Relaxed structures from a DFT study of a Si dangling bond (backed by two Si and one Ge) near the interface of HfO2/SiO2 on Si0.75Ge0.25(001) strained to Si

They can include metastable forms and reference structures, such as a clean host or a free molecule. Learned potentials proposed many of the starting structures, and made any amorphous part.

A reaction's end (Ge22H5Hf33O130Si100, charge +1), relaxed in r2SCAN:
290
Lattice="10.8885 0 0 0 10.8885 0 1.0626 -0.3853 38.1647" pbc="T T T"
O 2.844 2.764 0.086
O 8.312 8.135 0.138
Si 4.05 3.862 0.221
Si 9.477 9.27 0.201
Si 1.594 1.748 0.322
Si 1.999 7.056 0.29
Si 4.071 9.388 0.276
Si 7.206 6.978 0.4
Si 7.505 1.802 0.482
Si 9.144 3.572 0.482
Ge 2.827 0.055 1.537
Si 0.245 8.135 1.498
Si 8.516 0.052 1.632
Si 5.679 2.773 1.605
Si 3.071 5.505 1.636
Ge 5.588 8.178 1.627
Ge 8.304 5.387 1.732
Ge 0.067 2.752 1.761
Si 4.295 1.373 2.932
Ge 1.557 4.209 2.991
Si 9.809 6.787 2.958
Si 1.521 9.52 2.966
Ge 7.02 9.613 2.963
Si 6.916 4.088 3.132
Si 4.335 6.804 3.106
Si 9.767 1.292 3.172
Ge 2.932 2.734 4.35
Ge 8.402 8.158 4.341
Si 5.613 0.039 4.368
Si 8.346 2.711 4.424
Si 0.202 5.504 4.43
Si 2.912 8.197 4.365
Si 5.65 5.471 4.51
Si 0.259 10.841 4.464
Si 6.976 1.364 5.749
Si 1.589 1.365 5.796
Si 4.257 4.102 5.779
Si 9.735 4.092 5.775
Si 1.567 6.849 5.751
Si 7.042 6.829 5.817
Si 4.286 9.545 5.762
Si 9.741 9.517 5.768
Ge 8.356 0 7.131
Ge 5.611 2.715 7.138
Si 2.967 0.039 7.157
Si 0.209 2.727 7.153
Ge 2.904 5.476 7.157
Si 8.409 5.47 7.163
Ge 11.068 8.144 7.163
Si 5.657 8.191 7.16
Si 9.736 1.366 8.521
Si 1.541 4.098 8.544
Ge 6.999 4.117 8.533
Si 4.316 6.815 8.538
Ge 1.569 9.564 8.533
Si 4.293 1.366 8.578
Si 9.722 6.795 8.591
Si 7.009 9.532 8.557
Si 5.692 0.029 9.926
Si 11.036 -0.004 9.906
Ge 8.357 2.697 9.944
Si 2.947 2.782 9.895
Si 11.088 5.439 9.943
Si 5.629 5.463 9.938
Ge 2.959 8.17 9.947
Si 8.36 8.178 9.937
Si 1.547 1.39 11.132
Si 4.311 4.099 11.348
Si 9.695 4.109 11.286
Si 1.556 6.798 11.314
Si 6.989 6.816 11.282
Si 9.694 9.538 11.347
Si 4.371 9.56 11.275
Si 7.001 1.342 11.394
Ge 2.966 0.106 12.506
Ge 11.054 2.657 12.545
Si 2.958 5.506 12.682
Ge 8.324 5.462 12.704
Ge 5.696 8.201 12.733
Si 11.08 8.155 12.674
Si 8.338 -0.027 12.792
Si 5.664 2.73 12.766
Ge 1.556 4.06 13.897
Si 1.619 9.592 13.858
Si 4.283 1.339 14.081
Si 9.759 1.322 14.064
Si 9.735 6.834 14.088
Si 4.261 6.86 14.136
Si 6.981 4.09 14.185
Ge 7.049 9.516 14.351
Si 2.638 2.499 15.249
Si 10.911 5.199 15.244
Si 3.336 8.773 15.19
Si 0.545 0.187 15.279
Si 8.707 2.954 15.35
Si 5.082 10.438 15.402
Si 5.839 5.75 15.473
Si 8.251 7.824 15.636
O 1.576 1.357 15.764
O 9.817 4.089 15.821
O 7.054 6.752 15.911
H 0.798 5.819 16.345
O 3.062 3.295 16.597
O 8.175 2.17 16.683
O 11.194 10.215 16.68
H 5.244 -0.092 16.84
O 5.073 5.458 16.89
O 2.432 8.544 16.871
O 8.902 8.074 17.131
H 2.723 7.744 17.334
Si 1.166 9.408 17.763
O 6.467 3.577 17.995
Si 2.585 3.377 18.143
Si 7.836 2.718 18.174
O 1.058 3.969 18.24
O 10.029 5.898 18.164
Si 5.306 4.665 18.284
Si 9.74 7.471 18.39
O 11.191 8.238 18.423
O 9.211 3.459 18.661
O 2.685 1.902 18.771
O 3.814 4.235 18.797
Si 10.489 4.475 18.83
O 1.969 10.277 18.831
O 7.383 1.528 19.144
O 5.948 5.58 19.45
Si 2.068 0.771 19.727
O 8.963 7.726 19.802
O 11.443 1.252 20.056
O 6.641 10.072 20.148
Si 7.503 0.55 20.421
O 10.724 4.735 20.39
O 9.108 0.273 20.556
Si 6.391 5.199 20.972
O 2.928 0.546 21.055
Si 10.36 1.029 21.22
O 7.832 4.53 21.22
Si 9.188 7.995 21.399
Hf 5.99 8.813 21.51
O 5.283 4.168 21.59
O 6.401 6.674 21.663
O 10.383 8.946 21.697
O 7.072 1.197 21.824
O 3.237 5.747 21.814
Hf 9.707 4.461 22.008
O 4.132 8.217 21.97
O 10.016 2.419 22.05
O 9.316 6.584 22.243
O 7.866 8.592 22.234
O 2.866 3.123 22.323
O 1.543 7.691 22.297
Si 3.886 4.362 22.351
O 10.991 0.266 22.502
Si 3.01 7.184 22.513
O 5.351 10.294 22.754
Hf 3.162 1.024 22.981
O 11.29 4.807 23.303
Hf 0.683 9.223 23.278
Hf 7.582 6.649 23.506
O 2.57 9.942 23.451
Hf 6.574 0.846 23.721
O 4.907 1.969 23.765
O 1.58 1.801 23.879
O 3.831 4.607 24.003
O 6.468 5.018 23.967
Hf 10.425 1.528 24.133
O 8.857 4.862 24.104
O 8.402 1.981 24.166
O 3.349 7.219 24.187
O 5.871 7.632 24.176
Hf 1.842 3.819 24.334
Hf 4.422 9.202 24.312
O 11.46 7.819 24.81
Hf 10.427 6.025 24.9
O 10.633 10.59 24.897
O 8.734 7.453 24.952
Hf 5.034 5.927 25.134
O 6.213 10.144 25.063
O 3.708 0.333 25.208
Hf 7.494 3.607 25.17
O 10.998 3.069 25.415
O 1.381 5.474 25.621
O 6.582 1.668 25.719
Hf 4.543 2.199 25.905
O 2.713 3 26.051
O 5.581 4.013 26.071
Hf 2.149 7.31 26.171
O 3.71 8.767 26.2
O 6.697 6.266 26.467
O 3.756 6.022 26.657
O 8.594 9.764 26.686
O 9.791 5.988 26.77
Hf 6.808 -0.258 26.935
O 1.448 0.768 27.004
Hf 8.293 7.582 26.951
O 1.272 9.11 27.026
Hf 10.512 10.412 26.955
O 7.992 3.753 27.058
Hf 3.007 10.466 27.075
O 9.917 1.447 27.185
Hf 0.931 2.707 27.321
O 4.689 0.865 27.51
O 6.493 8.795 27.718
Hf 6.504 4.908 28.043
O 1.939 6.894 28.226
O 9.965 7.937 28.183
O 7.264 1.122 28.357
O 10.384 3.906 28.358
Hf 8.871 2.487 28.537
O 2.241 3.777 28.472
O 4.905 3.64 28.58
Hf 3.37 5.461 28.647
O 8.014 6.167 28.699
Hf 9.947 5.844 28.916
O 5.218 6.368 28.999
O 2.758 9.715 29.027
O 10.613 10.326 29.032
Hf 0.825 8.502 29.14
Hf 5.597 1.871 29.366
O 0.918 1.857 29.498
O 7.293 3.465 29.557
Hf 5.761 8.308 29.551
O 5.407 10.465 29.811
O 3.726 1.495 30.05
O 11.065 6.924 30.272
O 9.273 1.875 30.429
Hf 2.351 2.955 30.357
O 2.906 5.097 30.532
O 7.377 8.183 30.527
Hf 10.893 0.481 30.745
Hf 3.607 10.35 30.678
O 9.53 4.662 30.889
O 4.394 8.454 31.042
O 0.905 9.351 31.046
O 5.843 2.5 31.391
Hf 7.922 3.237 31.552
O 1.94 0.848 31.753
O 1.046 3.68 31.802
Si 10.568 4.495 32.108
Si 7.702 8.392 32.097
O 3.491 3.367 32.227
O 7.065 4.921 32.225
Hf 11.155 7.858 32.303
O 9.871 0.085 32.432
O 2.384 7.201 32.414
O 9.163 7.831 32.365
O 7.452 9.942 32.459
Hf 2.506 5.173 32.613
Si 4.824 2.59 32.668
O 7.794 1.696 32.781
O 11.225 5.802 32.779
O 6.488 7.581 32.913
O 3.203 9.826 32.851
O 4.256 1.104 33.033
Si 8.396 0.235 33.073
Si 2.742 0.465 33.142
O 4.713 5.931 33.092
Hf 4.044 7.939 33.118
O 9.743 3.575 33.203
Si 6.363 5.927 33.242
O 5.432 3.309 34.001
O 11.191 8.71 34.093
O 1.917 0.77 34.459
O 2.426 5.174 34.575
O 8.249 0.05 34.696
O 7.173 5.826 34.656
Si 9.966 3.421 34.866
O 3.404 7.588 34.974
O 11.494 2.873 35.205
O 8.776 2.492 35.409
O 9.627 4.9 35.41
O 9.249 7.456 35.398
O 3.477 2.533 35.48
Si 5.104 2.787 35.526
Si 10.749 8.123 35.521
Si 1.944 1.953 35.578
Si 8.479 6.046 35.608
Si 2.427 6.425 35.596
Si 7.793 1.225 35.705
O 6.181 1.553 35.664
O 11.809 6.958 35.884
O 5.439 3.78 36.781
O 10.809 9.198 36.771
O 1.849 1.264 37.043
O 2.838 5.849 37.066
O 7.869 5.967 37.114
O 8.117 0.759 37.211
H 5.791 9.576 37.237
H 10.71 3.629 37.333
O 4.018 7.905 37.97

A reaction's end (Ge22H5Hf33O130Si100, charge +1), relaxed in r2SCAN:
290
Lattice="10.8885 0 0 0 10.8885 0 1.0626 -0.3853 38.1647" pbc="T T T"
O 2.825 2.789 0.096
O 8.29 8.162 0.141
Si 4.036 3.881 0.215
Si 9.464 9.288 0.191
Si 1.577 1.769 0.321
Si 1.985 7.073 0.283
Si 4.051 9.412 0.268
Si 7.189 7 0.392
Si 7.492 1.821 0.476
Si 9.129 3.594 0.476
Ge 2.808 0.077 1.533
Si 0.228 8.153 1.489
Si 8.505 0.073 1.627
Si 5.664 2.792 1.599
Si 3.059 5.527 1.632
Ge 5.569 8.203 1.621
Ge 8.285 5.408 1.726
Ge 0.048 2.776 1.76
Si 4.275 1.395 2.924
Si 9.79 6.81 2.949
Ge 1.54 4.235 2.985
Si 1.499 9.541 2.958
Ge 7.002 9.642 2.956
Si 6.896 4.113 3.125
Si 4.316 6.831 3.102
Si 9.747 1.317 3.169
Ge 2.913 2.757 4.343
Ge 8.381 8.181 4.332
Si 5.592 0.068 4.364
Si 8.324 2.737 4.419
Si 0.181 5.529 4.425
Si 2.888 8.223 4.36
Si 0.239 -0.025 4.458
Si 5.63 5.494 4.504
Si 6.947 1.403 5.747
Si 1.538 6.878 5.747
Si 1.569 1.388 5.787
Si 4.233 4.129 5.772
Si 9.715 4.117 5.768
Si 7.021 6.854 5.809
Si 9.715 9.543 5.758
Si 4.266 9.57 5.752
Ge 8.323 0.026 7.114
Si 2.949 0.063 7.147
Ge 5.589 2.76 7.149
Si 11.077 2.752 7.144
Ge 2.877 5.502 7.147
Si 8.388 5.498 7.159
Si 5.634 8.214 7.152
Ge 11.035 8.173 7.164
Si 9.707 1.386 8.496
Si 1.519 4.124 8.535
Ge 6.986 4.163 8.55
Si 4.294 6.834 8.526
Ge 1.552 9.587 8.52
Si 6.984 9.556 8.544
Si 4.269 1.391 8.57
Si 9.695 6.815 8.594
Si 5.668 0.047 9.916
Si 11.007 0.02 9.874
Ge 8.345 2.719 9.939
Si 2.926 2.812 9.884
Si 11.065 5.461 9.941
Ge 2.929 8.175 9.934
Si 8.329 8.213 9.941
Si 5.609 5.524 9.966
Si 1.478 1.448 11.094
Si 4.306 9.602 11.247
Si 4.292 4.125 11.339
Si 9.652 4.157 11.284
Si 1.535 6.808 11.318
Si 6.951 6.904 11.33
Si 9.694 9.553 11.324
Si 6.982 1.359 11.376
Ge 2.856 0.124 12.446
Ge 11.018 2.7 12.551
Si 5.654 2.749 12.741
Si 2.948 5.516 12.685
Ge 8.28 5.497 12.714
Si 11.066 8.174 12.671
Si 8.358 0.007 12.755
Ge 5.573 8.307 12.838
Ge 1.59 4.03 13.899
Si 1.628 9.572 13.856
Si 4.28 1.289 13.981
Si 9.782 1.31 14.065
Si 9.764 6.8 14.077
Si 6.983 4.075 14.182
Si 4.211 6.837 14.196
Ge 7.228 9.55 14.41
Si 5.033 10.181 14.928
Si 2.658 2.438 15.25
Si 0.541 0.136 15.308
Si 8.716 2.935 15.34
Si 10.944 5.167 15.25
Si 3.199 8.661 15.328
Si 5.839 5.725 15.467
O 1.571 1.33 15.745
Si 8.307 7.757 15.658
O 9.818 4.078 15.799
O 7.036 6.769 15.86
H 0.802 5.807 16.352
O 3.098 3.237 16.583
O 8.181 2.156 16.669
O 11.17 10.207 16.707
O 2.482 8.665 16.817
O 5.12 5.396 16.885
O 8.92 8.014 17.146
H 4.656 0.439 17.689
Si 1.269 9.347 17.697
H 5.331 0.148 17.82
O 6.495 3.535 18.026
Si 2.611 3.339 18.135
Si 7.87 2.687 18.175
O 1.087 3.938 18.218
O 10.059 5.863 18.171
Si 5.332 4.628 18.291
Si 9.813 7.446 18.396
O 11.242 8.205 18.376
O 9.248 3.425 18.646
O 2.693 1.864 18.754
O 3.843 4.185 18.789
Si 10.526 4.441 18.828
O 1.952 10.251 18.84
O 7.442 1.477 19.128
O 5.966 5.551 19.453
Si 2.066 0.733 19.713
O 9.023 7.703 19.804
O 0.568 1.262 20.061
O 6.671 10.047 20.145
Si 7.534 0.523 20.425
O 10.754 4.685 20.391
O 9.133 0.243 20.591
O 2.933 0.536 21.049
Si 6.404 5.169 20.975
Si 10.388 1.015 21.229
O 7.848 4.507 21.224
Si 9.21 7.972 21.402
Hf 6.004 8.783 21.494
O 5.295 4.139 21.594
O 6.404 6.645 21.668
O 10.387 8.936 21.732
O 7.08 1.191 21.812
O 3.259 5.732 21.822
Hf 9.727 4.442 22.007
O 4.151 8.205 22.016
O 10.029 2.398 22.068
O 9.334 6.56 22.246
O 7.873 8.558 22.222
O 2.868 3.113 22.323
O 1.555 7.672 22.311
Si 3.898 4.342 22.354
O 11.038 0.258 22.505
Si 3.021 7.163 22.525
O 5.39 10.263 22.744
Hf 3.159 1.012 22.967
O 11.303 4.796 23.307
Hf 0.701 9.21 23.289
Hf 7.592 6.624 23.504
O 2.589 9.929 23.452
Hf 6.584 0.831 23.708
O 4.912 1.944 23.751
O 1.594 1.793 23.894
O 3.846 4.58 24.01
O 6.478 4.995 23.974
Hf 10.438 1.516 24.134
O 8.868 4.843 24.108
O 8.412 1.96 24.169
O 3.358 7.191 24.2
O 5.886 7.606 24.188
Hf 1.853 3.808 24.339
Hf 4.44 9.178 24.298
O 11.469 7.805 24.82
Hf 10.437 6.011 24.902
O 10.642 10.576 24.898
O 8.741 7.435 24.951
Hf 5.044 5.907 25.141
O 6.221 10.13 25.058
O 3.716 0.322 25.211
Hf 7.506 3.588 25.173
O 11.004 3.058 25.419
O 1.388 5.459 25.63
O 6.586 1.653 25.712
Hf 4.547 2.184 25.89
O 2.721 2.991 26.061
O 5.592 3.996 26.083
Hf 2.161 7.297 26.173
O 3.719 8.755 26.193
O 6.703 6.255 26.475
O 3.766 6.006 26.666
O 8.602 9.751 26.684
O 9.794 5.974 26.772
Hf 6.818 -0.266 26.926
Hf 8.301 7.57 26.948
O 1.454 0.757 27.008
O 1.282 9.1 27.028
Hf 10.52 10.399 26.954
O 7.999 3.74 27.063
Hf 3.017 10.457 27.065
O 9.922 1.434 27.187
Hf 0.938 2.696 27.321
O 4.691 0.867 27.511
O 6.496 8.792 27.718
Hf 6.511 4.899 28.048
O 1.946 6.883 28.23
O 9.976 7.928 28.179
O 7.266 1.113 28.355
O 10.389 3.894 28.363
Hf 8.876 2.476 28.536
O 2.242 3.769 28.479
O 4.906 3.645 28.6
Hf 3.38 5.45 28.651
O 8.023 6.157 28.704
Hf 9.955 5.835 28.912
O 5.225 6.366 29.006
O 2.768 9.704 29.024
O 10.618 10.316 29.034
Hf 0.835 8.494 29.137
Hf 5.596 1.863 29.362
O 0.92 1.848 29.504
Hf 5.763 8.307 29.548
O 7.296 3.453 29.558
O 5.407 10.463 29.815
O 3.727 1.49 30.055
O 11.067 6.921 30.274
O 9.274 1.865 30.433
Hf 2.351 2.949 30.36
O 2.904 5.094 30.538
O 7.38 8.187 30.525
Hf 10.895 0.473 30.744
Hf 3.604 10.345 30.675
O 9.53 4.654 30.89
O 4.397 8.451 31.046
O 0.917 9.346 31.045
O 5.845 2.491 31.394
Hf 7.923 3.229 31.549
O 1.942 0.845 31.758
O 1.046 3.675 31.808
Si 10.568 4.492 32.109
Si 7.704 8.39 32.094
O 3.492 3.363 32.23
O 7.065 4.914 32.224
Hf 11.155 7.853 32.294
O 9.874 0.077 32.436
O 2.384 7.198 32.416
O 9.163 7.828 32.366
O 7.453 9.938 32.466
Hf 2.505 5.17 32.611
Si 4.825 2.587 32.667
O 7.798 1.693 32.788
O 11.225 5.799 32.781
O 6.489 7.577 32.908
O 3.208 9.825 32.857
O 4.257 1.105 33.048
Si 8.399 0.231 33.075
Si 2.744 0.463 33.145
O 4.712 5.927 33.093
Hf 4.046 7.937 33.112
O 9.742 3.576 33.208
Si 6.362 5.923 33.236
O 5.431 3.312 34
O 11.193 8.71 34.087
O 1.916 0.771 34.463
O 2.423 5.175 34.578
O 8.249 0.05 34.701
O 7.171 5.825 34.653
Si 9.962 3.425 34.866
O 3.406 7.591 34.974
O 11.49 2.878 35.208
O 8.774 2.497 35.416
O 9.623 4.903 35.417
O 9.248 7.46 35.398
O 3.473 2.536 35.487
Si 5.1 2.791 35.522
Si 10.748 8.127 35.513
Si 1.94 1.958 35.574
Si 8.475 6.051 35.603
Si 2.425 6.431 35.591
Si 7.789 1.229 35.701
O 6.177 1.558 35.668
O 11.809 6.966 35.891
O 5.431 3.788 36.778
O 10.8 9.207 36.764
O 1.837 1.275 37.045
O 2.836 5.858 37.066
O 7.859 5.982 37.11
O 8.107 0.766 37.212
H 5.767 9.603 37.23
H 10.704 3.654 37.332
O 3.998 7.928 37.969

A reaction's end (Ge22H5Hf33O130Si100, charge +1), relaxed in r2SCAN:
290
Lattice="10.8885 0 0 0 10.8885 0 1.0626 -0.3853 38.1647" pbc="T T T"
O 2.836 2.767 0.086
O 8.304 8.138 0.136
Si 4.044 3.863 0.221
Si 9.471 9.271 0.201
Si 1.587 1.75 0.323
Si 1.993 7.057 0.291
Si 4.063 9.391 0.276
Si 7.2 6.98 0.4
Si 7.499 1.803 0.483
Si 9.137 3.574 0.482
Ge 2.82 0.058 1.538
Si 0.238 8.137 1.498
Si 8.509 0.053 1.633
Si 5.672 2.774 1.605
Si 3.066 5.507 1.637
Ge 5.581 8.18 1.625
Ge 8.297 5.389 1.732
Ge 0.06 2.754 1.762
Si 4.287 1.375 2.933
Ge 1.55 4.212 2.991
Si 9.802 6.789 2.959
Si 1.513 9.522 2.966
Ge 7.012 9.615 2.963
Si 6.909 4.091 3.131
Si 4.329 6.808 3.107
Si 9.759 1.294 3.172
Ge 2.924 2.736 4.35
Ge 8.394 8.16 4.341
Si 5.605 0.041 4.368
Si 8.338 2.713 4.424
Si 0.194 5.506 4.431
Si 2.904 8.2 4.365
Si 0.251 -0.046 4.465
Si 5.643 5.473 4.51
Si 6.967 1.366 5.749
Si 1.581 1.368 5.796
Si 4.249 4.105 5.778
Si 9.726 4.095 5.775
Si 7.034 6.831 5.817
Si 1.558 6.853 5.751
Si 4.277 9.548 5.763
Si 9.732 9.519 5.768
Ge 8.346 0.001 7.131
Ge 5.601 2.717 7.138
Si 2.957 0.042 7.159
Si 0.201 2.731 7.153
Ge 2.897 5.48 7.156
Si 8.401 5.473 7.164
Ge 11.059 8.147 7.164
Si 5.648 8.193 7.159
Si 9.727 1.367 8.518
Si 1.533 4.104 8.543
Ge 6.987 4.121 8.532
Si 4.307 6.819 8.539
Ge 1.56 9.567 8.535
Si 4.282 1.371 8.58
Si 9.715 6.798 8.593
Si 6.999 9.532 8.556
Si 5.677 0.025 9.924
Si 11.025 -0.001 9.906
Ge 8.347 2.698 9.938
Si 2.935 2.792 9.896
Si 11.087 5.448 9.945
Si 5.62 5.466 9.94
Ge 2.951 8.173 9.949
Si 8.35 8.178 9.939
Si 1.542 1.39 11.129
Si 9.689 4.111 11.275
Si 1.552 6.805 11.325
Si 6.971 6.827 11.287
Si 9.689 9.533 11.347
Si 4.359 9.561 11.281
Si 6.99 1.341 11.382
Si 4.292 4.114 11.353
Ge 2.943 0.1 12.507
Ge 11.055 2.671 12.539
Si 5.638 2.716 12.747
Si 2.962 5.533 12.706
Ge 8.33 5.474 12.691
Ge 5.663 8.188 12.744
Si 11.086 8.173 12.686
Si 8.315 -0.039 12.78
Ge 1.554 4.07 13.902
Si 1.635 9.592 13.882
Si 9.772 1.284 14.039
Si 4.269 1.326 14.074
Si 6.934 4.111 14.146
Si 9.733 6.841 14.089
Si 4.221 6.914 14.189
Ge 7.027 9.512 14.349
Si 2.634 2.499 15.243
Si 8.723 3.002 15.189
Si 10.906 5.205 15.247
Si 0.547 0.169 15.316
Si 3.24 8.764 15.368
Si 5.042 10.414 15.397
Si 5.82 5.773 15.459
Si 8.248 7.826 15.636
O 1.552 1.381 15.757
O 9.786 4.075 15.811
O 7.059 6.74 15.902
H 0.768 5.795 16.372
H 7.775 1.274 16.518
O 3.077 3.291 16.589
O 8.193 2.131 16.701
O 11.171 10.249 16.723
H 5.301 -0.023 16.802
O 2.457 8.648 16.835
O 5.093 5.421 16.876
O 8.892 8.076 17.13
Si 1.264 9.364 17.7
O 6.504 3.586 17.989
Si 2.604 3.366 18.135
O 1.086 3.985 18.237
O 10.032 5.911 18.172
Si 7.852 2.776 18.284
Si 5.309 4.674 18.281
Si 9.774 7.503 18.378
O 11.207 8.25 18.392
O 9.259 3.468 18.599
O 2.682 1.891 18.756
O 3.845 4.198 18.802
Si 10.537 4.511 18.828
O 1.955 10.265 18.847
O 7.424 1.51 19.135
O 5.964 5.568 19.448
Si 2.064 0.75 19.708
O 8.982 7.742 19.794
O 0.561 1.276 20.06
O 6.658 10.072 20.139
Si 7.521 0.533 20.443
O 10.725 4.716 20.396
O 9.123 0.272 20.573
O 2.928 0.558 21.048
Si 6.398 5.182 20.973
Si 10.383 1.032 21.227
O 7.837 4.492 21.18
Si 9.184 7.989 21.393
Hf 5.988 8.796 21.487
O 5.286 4.155 21.589
O 6.405 6.655 21.665
O 10.367 8.941 21.736
O 7.07 1.215 21.815
O 3.247 5.745 21.815
Hf 9.707 4.457 22.019
O 4.141 8.213 22.002
O 10.019 2.415 22.061
O 9.297 6.569 22.226
O 7.854 8.582 22.223
O 2.861 3.126 22.324
O 1.544 7.685 22.304
Si 3.889 4.357 22.352
O 11.016 0.267 22.505
Si 3.01 7.176 22.52
O 5.384 10.273 22.742
Hf 3.151 1.025 22.967
O 11.292 4.809 23.304
Hf 0.689 9.218 23.287
O 2.579 9.94 23.447
Hf 7.581 6.651 23.515
Hf 6.576 0.84 23.719
O 4.906 1.953 23.754
O 1.58 1.803 23.886
O 3.837 4.597 24.005
O 6.472 5.012 23.965
Hf 10.429 1.524 24.14
O 8.859 4.858 24.101
O 8.403 1.973 24.165
O 3.349 7.207 24.194
O 5.874 7.622 24.188
Hf 1.844 3.817 24.336
Hf 4.427 9.194 24.3
O 11.464 7.812 24.818
Hf 10.431 6.018 24.908
O 10.635 10.584 24.898
O 8.742 7.45 24.955
Hf 5.036 5.917 25.138
O 6.212 10.141 25.061
O 3.709 0.328 25.21
Hf 7.494 3.6 25.172
O 10.997 3.068 25.417
O 1.384 5.468 25.627
O 6.58 1.663 25.713
Hf 4.54 2.189 25.897
O 2.714 2.997 26.054
O 5.583 4.004 26.071
Hf 2.155 7.306 26.174
O 3.713 8.763 26.194
O 6.704 6.257 26.467
O 3.761 6.015 26.662
O 8.595 9.759 26.687
O 9.79 5.979 26.775
Hf 6.808 -0.264 26.934
O 1.45 0.764 27.004
Hf 8.296 7.578 26.955
O 1.275 9.105 27.028
Hf 10.514 10.406 26.957
O 7.993 3.745 27.059
Hf 3.009 10.461 27.072
O 9.918 1.442 27.183
Hf 0.934 2.702 27.323
O 4.69 0.864 27.509
O 6.495 8.79 27.717
Hf 6.508 4.903 28.047
O 1.945 6.89 28.229
O 9.968 7.933 28.183
O 7.264 1.118 28.353
O 10.385 3.9 28.361
Hf 8.873 2.481 28.538
O 2.242 3.772 28.475
O 4.906 3.641 28.585
Hf 3.374 5.455 28.651
O 8.016 6.163 28.703
Hf 9.949 5.838 28.92
O 5.222 6.365 29.002
O 2.761 9.711 29.027
O 10.614 10.321 29.033
Hf 0.829 8.497 29.141
Hf 5.597 1.868 29.366
O 0.918 1.853 29.499
O 7.296 3.46 29.557
Hf 5.762 8.306 29.552
O 5.408 10.463 29.81
O 3.727 1.492 30.05
O 11.067 6.92 30.272
O 9.273 1.87 30.43
Hf 2.35 2.951 30.36
O 2.906 5.092 30.535
O 7.378 8.183 30.527
Hf 10.894 0.476 30.747
Hf 3.608 10.347 30.678
O 9.531 4.658 30.889
O 4.395 8.451 31.043
O 0.907 9.347 31.046
O 5.844 2.496 31.391
Hf 7.922 3.232 31.554
O 1.941 0.846 31.753
O 1.045 3.676 31.805
Si 10.568 4.492 32.11
Si 7.703 8.388 32.097
O 3.491 3.362 32.228
O 7.064 4.917 32.224
Hf 11.156 7.855 32.304
O 9.872 0.081 32.433
O 2.384 7.197 32.416
O 9.164 7.826 32.364
O 7.454 9.937 32.462
Hf 2.506 5.17 32.616
Si 4.825 2.587 32.669
O 7.794 1.691 32.782
O 11.225 5.799 32.78
O 6.488 7.577 32.911
O 3.203 9.823 32.851
O 4.257 1.1 33.034
Si 8.397 0.231 33.075
Si 2.742 0.462 33.143
O 4.712 5.927 33.093
Hf 4.044 7.936 33.119
O 9.741 3.573 33.204
Si 6.362 5.923 33.242
O 5.432 3.307 34.001
O 11.19 8.709 34.093
O 1.916 0.768 34.459
O 2.426 5.172 34.577
O 8.249 0.047 34.698
O 7.172 5.822 34.655
Si 9.964 3.419 34.867
O 3.404 7.586 34.974
O 11.492 2.871 35.203
O 8.774 2.491 35.409
O 9.626 4.898 35.41
O 9.247 7.455 35.397
O 3.475 2.53 35.479
Si 5.102 2.784 35.527
Si 10.746 8.122 35.521
Si 1.942 1.951 35.578
Si 8.477 6.044 35.609
Si 2.425 6.424 35.597
Si 7.791 1.223 35.706
O 6.179 1.55 35.663
O 11.808 6.957 35.883
O 5.436 3.778 36.781
O 10.806 9.197 36.771
O 1.845 1.263 37.043
O 2.835 5.849 37.068
O 7.865 5.967 37.113
O 8.114 0.758 37.212
H 5.78 9.58 37.236
H 10.703 3.629 37.333
O 4.009 7.908 37.97
